Relaxed structures: P63mc BeO(10-10) on P212121 BaSiO3(001)

2 cells of BeO(10-10) on 1 of BaSiO3(001), with [0001] along [100]; the film is strained by +4.7% and +3.7% in the plane and −1.6% along its normal. The learned potential PET-MAD placed the film on the substrate, for up to three pairs of terminations. DFT then relaxed up to 6 Å on each side of the interface, with the rest of the substrate held and the rest of the film rigid, and the same atoms of each slab alone.

The interface (6 Ba, 28 Be, 46 O and 6 Si atoms), relaxed in r2SCAN+rVV10:
86
Lattice="4.5694 0 0 0 5.5765 0 0 0 46.08" pbc="T T F"
O 3.473 2.272 6.747
Ba 1.258 3.793 7.037
O 3.467 5.154 7.534
Si 3.771 1.128 7.803
O 0.84 1.173 8.184
O 3.126 1.515 9.313
Si 1.502 1.656 9.632
O 1.205 3.227 9.821
Ba 3.545 4.535 10.487
O 1.159 0.664 10.836
O 3.412 3.43 12.871
Ba 1.054 1.756 13.194
O 3.398 0.448 13.781
Si 3.098 4.471 14.044
O 1.476 4.358 14.413
O 3.761 4.007 15.503
Si 0.814 3.893 15.871
O 1.114 2.341 16.135
Ba 3.339 1.032 16.722
O 1.127 4.935 17.045
O 3.502 2.204 19.084
Ba 1.243 3.824 19.387
O 3.456 5.174 19.873
Si 3.774 1.124 20.23
O 0.815 1.169 20.657
O 3.099 1.546 21.691
Si 1.492 1.675 22.098
O 1.201 3.229 22.31
Ba 3.566 4.533 22.777
O 1.16 0.626 23.263
Be 1.5 0.561 24.863
O 3.109 0.481 25.039
O 3.06 3.301 25.043
Be 1.52 3.293 25.243
Be 3.672 1.874 25.645
O 0.824 4.683 25.619
O 0.837 1.918 25.652
Be 3.656 4.712 25.744
Be 1.405 1.884 27.24
Be 1.397 4.712 27.24
O 3.114 1.899 27.265
O 3.109 4.689 27.288
O 0.828 0.507 27.966
Be 3.665 0.516 27.995
O 0.834 3.299 27.961
Be 3.669 3.286 27.994
Be 1.393 0.508 29.522
O 3.114 0.508 29.539
Be 1.393 3.297 29.522
O 3.114 3.296 29.539
O 0.829 1.9 30.268
Be 3.678 1.905 30.284
O 0.829 4.688 30.268
Be 3.678 4.694 30.284
Be 1.393 1.903 31.813
O 3.114 1.902 31.83
Be 1.393 4.691 31.813
O 3.114 4.691 31.83
O 0.829 0.506 32.559
Be 3.678 0.511 32.575
O 0.829 3.294 32.559
Be 3.678 3.299 32.575
Be 1.393 0.508 34.104
O 3.114 0.508 34.121
Be 1.393 3.297 34.104
O 3.114 3.296 34.121
O 0.829 1.9 34.85
O 0.829 4.688 34.85
Be 3.678 1.905 34.866
Be 3.678 4.694 34.866
Be 1.372 1.903 36.404
O 3.11 1.903 36.42
Be 1.372 4.691 36.404
O 3.11 4.691 36.42
O 0.816 0.509 37.115
Be 3.689 0.509 37.112
O 0.816 3.297 37.115
Be 3.689 3.297 37.112
O 3.108 0.509 38.743
O 3.108 3.297 38.743
Be 1.354 0.51 38.767
Be 1.354 3.298 38.767
Be 3.825 1.904 39.156
Be 3.825 4.692 39.156
O 0.767 1.904 39.34
O 0.767 4.692 39.34

The strained slab of P63mc BeO(10-10) alone (28 Be and 28 O atoms), relaxed in r2SCAN+rVV10:
56
Lattice="4.5694 0 0 0 5.5765 0 0 0 28" pbc="T T F"
O 3.054 0.516 6.849
O 3.054 3.304 6.849
Be 1.544 0.516 7.022
Be 1.544 3.305 7.022
O 0.831 1.91 7.44
Be 3.64 1.91 7.414
O 0.83 4.699 7.441
Be 3.64 4.699 7.414
Be 1.407 1.91 9.076
O 3.102 1.911 9.078
Be 1.407 4.698 9.075
O 3.103 4.699 9.078
O 0.83 0.516 9.77
Be 3.655 0.517 9.785
O 0.83 3.304 9.77
Be 3.655 3.305 9.785
Be 1.392 0.516 11.327
O 3.113 0.516 11.344
Be 1.392 3.305 11.327
O 3.113 3.304 11.344
O 0.828 1.908 12.072
Be 3.676 1.913 12.088
O 0.828 4.696 12.072
Be 3.676 4.702 12.088
Be 1.392 1.911 13.618
O 3.113 1.91 13.635
Be 1.392 4.699 13.618
O 3.113 4.699 13.635
O 0.828 0.514 14.364
Be 3.676 0.519 14.38
O 0.828 3.302 14.364
Be 3.676 3.307 14.38
Be 1.392 0.516 15.909
O 3.113 0.516 15.926
Be 1.392 3.305 15.909
O 3.113 3.304 15.926
O 0.828 1.908 16.655
Be 3.676 1.913 16.671
O 0.828 4.696 16.655
Be 3.676 4.702 16.671
Be 1.371 1.911 18.209
O 3.109 1.911 18.225
Be 1.371 4.7 18.209
O 3.109 4.699 18.225
O 0.815 0.517 18.92
Be 3.688 0.517 18.917
O 0.815 3.305 18.92
Be 3.688 3.305 18.917
O 3.107 0.517 20.548
O 3.107 3.305 20.548
Be 1.353 0.518 20.572
Be 1.353 3.306 20.572
Be 3.824 1.912 20.961
Be 3.824 4.7 20.961
O 0.766 1.912 21.145
O 0.766 4.7 21.145
